Relaxed point defects in In2SbAs (P-4m2)

Each is one defect in a periodic cell, named by the atoms that it adds and removes. Nearby atoms may have rearranged, and its site needn't be the most stable one. Unless it was free, the lattice is the bulk crystal's, which may come from another functional.

One interstitial Pd atom (As12In24PdSb12, charge +2), relaxed in r2SCAN+rVV10:
49
Lattice="-4.4563 -8.9126 -6.3086 4.4563 -8.9126 6.3086 -8.9126 4.4563 6.3086" pbc="T T T"
In -4.436 -6.66 -4.327
As -6.768 -6.645 -3.083
As -2.177 -11.156 -3.026
As -2.214 -6.661 -2.875
In -6.707 -8.91 -1.679
In -6.766 -4.353 -1.672
In -2.084 -13.464 -1.647
In -2.186 -8.965 -1.531
In -2.252 -4.378 -1.499
Sb -4.376 -13.4 -0.056
Sb -9.119 -4.305 -0.086
Sb -4.488 -8.887 0.003
Sb -4.561 -4.437 0.046
Sb 0.013 -4.415 0.109
In -4.388 -11.163 1.573
In -9.037 -6.6 1.631
In 0.151 -11.183 1.749
In -4.442 -6.678 1.686
In -4.447 -2.201 1.686
In -0.012 -6.698 1.759
In 0.093 -2.166 1.784
In -8.971 -2.197 1.898
As -6.711 -11.18 2.891
As -6.755 -6.616 3.021
As -2.178 -11.155 3.062
As -2.212 -2.194 3.139
As -2.255 -6.718 3.192
As -6.676 -2.212 3.173
As 2.302 -11.121 3.288
In -6.752 -13.419 4.318
In -6.731 -8.923 4.296
In -2.232 -8.995 4.613
In -6.698 -4.469 4.592
In -2.158 -4.447 4.582
In -6.755 0.016 4.626
In 2.33 -8.832 4.697
Sb -4.618 -9.043 6.182
Sb -4.435 -4.539 6.212
Pd -6.667 -11.137 6.314
Sb -8.705 -9.032 6.339
Sb 0.022 -8.931 6.279
Sb -4.506 0.059 6.261
Sb -8.724 -13.242 6.357
Sb -8.835 -4.483 6.379
In -4.538 -2.261 7.835
In -4.562 -6.771 7.928
In 0.005 -6.703 7.931
As -2.283 -6.787 9.316
As -6.643 -2.248 9.442

One interstitial Pd atom (As24In48PdSb24), relaxed in r2SCAN+rVV10:
97
Lattice="0 8.9126 -12.6172 8.9126 13.3689 0 8.9126 -13.3689 0" pbc="T T T"
Sb 8.887 0.003 -12.611
Sb 4.467 4.44 -12.608
Sb 8.918 4.453 -12.615
Sb 4.557 8.867 -12.608
Sb 8.912 8.901 -12.612
Sb 13.367 8.901 -12.614
Sb 4.487 13.375 -12.611
Sb 8.917 13.354 -12.612
Sb 13.371 13.357 -12.613
Sb 8.912 17.804 -12.614
Pd 2.222 10 -11.76
In 8.809 -2.206 -10.919
In 4.455 2.216 -10.933
In 8.902 2.228 -10.939
In 13.379 2.234 -10.934
In 4.478 6.662 -10.919
In 8.916 6.673 -10.932
In 13.37 6.673 -10.931
In 8.919 11.13 -10.933
In 13.356 11.132 -10.935
In 4.559 11.166 -10.915
In 8.915 15.582 -10.935
In 8.904 20.028 -10.933
As 6.681 2.223 -9.456
As 11.139 2.253 -9.48
As 2.23 6.687 -9.475
As 11.143 6.686 -9.459
As 15.592 6.666 -9.454
As 11.139 11.143 -9.454
As 6.69 15.595 -9.455
As 11.141 15.601 -9.459
As 6.642 -2.243 -9.417
As 11.143 -2.219 -9.431
As 6.699 6.665 -9.445
As 6.725 11.125 -9.412
In 6.679 0.005 -7.978
In 11.141 0.044 -8.003
In 6.695 4.443 -7.976
In 2.23 4.469 -7.996
In 11.143 4.463 -7.989
In 15.599 4.45 -7.981
In 2.227 8.915 -8.003
In 6.692 8.884 -7.965
In 11.145 8.911 -7.989
In 15.599 8.883 -7.973
In 6.693 13.376 -7.978
In 11.144 13.376 -7.987
Sb 8.925 -4.48 -6.305
Sb 4.456 -0.006 -6.294
Sb 8.918 -0.017 -6.307
Sb 13.365 -0.017 -6.31
Sb 8.924 4.445 -6.297
Sb 0.007 4.452 -6.309
Sb 4.458 4.451 -6.312
Sb 13.368 4.451 -6.305
Sb 4.446 8.886 -6.309
Sb 8.927 8.905 -6.291
Sb 13.366 8.905 -6.296
Sb 8.919 13.362 -6.293
In 8.925 -6.7 -4.618
In 8.914 -2.252 -4.635
In 13.359 -2.254 -4.639
In 4.451 -2.233 -4.613
In 4.448 2.23 -4.631
In 8.918 2.218 -4.63
In 13.353 2.222 -4.638
In 4.441 6.668 -4.62
In 8.917 6.675 -4.623
In 13.366 6.677 -4.626
In 8.919 11.135 -4.611
In 8.92 15.599 -4.63
As 6.683 -6.685 -3.164
As 11.138 -2.252 -3.156
As 6.69 -2.247 -3.159
As 2.23 2.21 -3.153
As 6.683 2.25 -3.171
As 15.589 2.251 -3.18
As 6.683 6.683 -3.166
As 6.673 11.12 -3.164
As 11.141 -6.724 -3.126
As 11.139 2.213 -3.147
As 11.143 6.673 -3.148
As 11.142 11.13 -3.124
In 15.544 0.011 -1.75
In 6.691 -4.469 -1.681
In 11.143 -4.481 -1.684
In 2.23 -0.008 -1.674
In 6.728 0.009 -1.741
In 11.138 -0.022 -1.687
In 11.144 4.446 -1.682
In 6.698 4.466 -1.689
In 15.589 4.465 -1.691
In 6.685 8.899 -1.684
In 11.148 8.896 -1.669
In 2.231 4.401 -1.644
Sb 13.372 -4.458 0.001
Sb 17.724 -0.049 -0.004

One interstitial Pd atom (As24In48PdSb24, charge +1, atomic moments summing to 0.7 μB), relaxed in r2SCAN+rVV10:
97
Lattice="0 8.9126 -12.6172 8.9126 13.3689 0 8.9126 -13.3689 0" pbc="T T T"
Sb 9.021 -0.076 -12.609
Sb 8.918 4.419 -12.613
Sb 4.448 4.488 -12.614
Sb 0.092 8.989 -12.616
Pd 2.248 11.137 -12.612
Sb 8.908 13.367 -12.612
Sb 13.389 13.378 -12.608
Sb 8.918 17.847 -12.605
In 13.358 6.673 -10.951
In 4.456 2.249 -10.934
In 8.96 2.189 -10.926
In 13.313 2.187 -10.944
In 4.403 6.735 -10.947
In 8.913 6.669 -10.947
In 8.915 11.127 -10.95
In 13.354 11.137 -10.942
In 8.902 15.604 -10.938
In 8.949 20.092 -10.936
In 8.938 -2.23 -10.771
In 4.416 11.141 -10.78
As 6.703 2.22 -9.493
As 6.663 6.699 -9.513
As 11.138 6.686 -9.471
As 15.6 6.703 -9.504
As 6.695 11.13 -9.451
As 11.134 11.125 -9.46
As 6.652 15.584 -9.499
As 11.136 15.594 -9.471
As 6.658 -2.232 -9.44
As 11.143 2.226 -9.412
As 2.225 6.7 -9.422
As 11.138 -2.224 -9.266
In 6.688 0.016 -7.996
In 2.228 4.446 -7.998
In 6.703 4.469 -8.042
In 11.149 4.476 -7.981
In 15.574 4.464 -8.048
In 6.688 8.89 -7.996
In 11.143 8.902 -7.987
In 15.589 8.893 -7.986
In 6.666 13.378 -8.008
In 11.137 13.363 -8.013
In 11.143 0.052 -7.876
In 2.232 8.871 -7.878
Sb 4.483 4.474 -6.353
Sb 17.796 4.473 -6.357
Sb 8.875 -4.451 -6.265
Sb 4.456 -0.029 -6.333
Sb 8.879 0.007 -6.265
Sb 13.402 0.007 -6.258
Sb 8.906 4.459 -6.322
Sb 13.384 4.457 -6.31
Sb 4.5 8.921 -6.263
Sb 8.909 8.882 -6.305
Sb 13.37 8.883 -6.295
Sb 8.9 13.336 -6.344
In 4.498 2.23 -4.712
In 8.845 15.596 -4.723
In 8.87 -6.699 -4.63
In 4.474 -2.246 -4.641
In 8.887 -2.218 -4.584
In 13.378 -2.217 -4.577
In 8.911 2.249 -4.616
In 13.367 2.248 -4.602
In 4.495 6.672 -4.63
In 8.906 6.66 -4.611
In 13.382 6.66 -4.6
In 8.878 11.122 -4.649
As 2.213 2.224 -3.333
As 11.139 -6.666 -3.21
As 6.672 2.239 -3.173
As 15.605 2.236 -3.159
As 11.129 11.099 -3.206
As 6.689 -6.71 -3.106
As 6.657 -2.213 -3.112
As 11.132 -2.23 -3.139
As 11.137 2.239 -3.144
As 6.685 6.658 -3.116
As 11.14 6.673 -3.149
As 6.702 11.153 -3.112
In 2.214 -0.003 -1.864
In 2.234 4.442 -1.858
In 6.682 -4.46 -1.672
In 11.14 -4.463 -1.684
In 6.642 0.047 -1.669
In 11.14 0.008 -1.683
In 15.638 0.039 -1.659
In 6.661 4.419 -1.658
In 11.15 4.457 -1.669
In 6.691 8.906 -1.676
In 11.136 8.899 -1.684
In 15.646 4.417 -1.64
Sb 13.367 -4.489 0
Sb 8.896 -0.015 -0.014
Sb 13.38 -0.004 -0.009
Sb 4.353 0.081 -0.02
Sb 4.373 4.379 -0.008
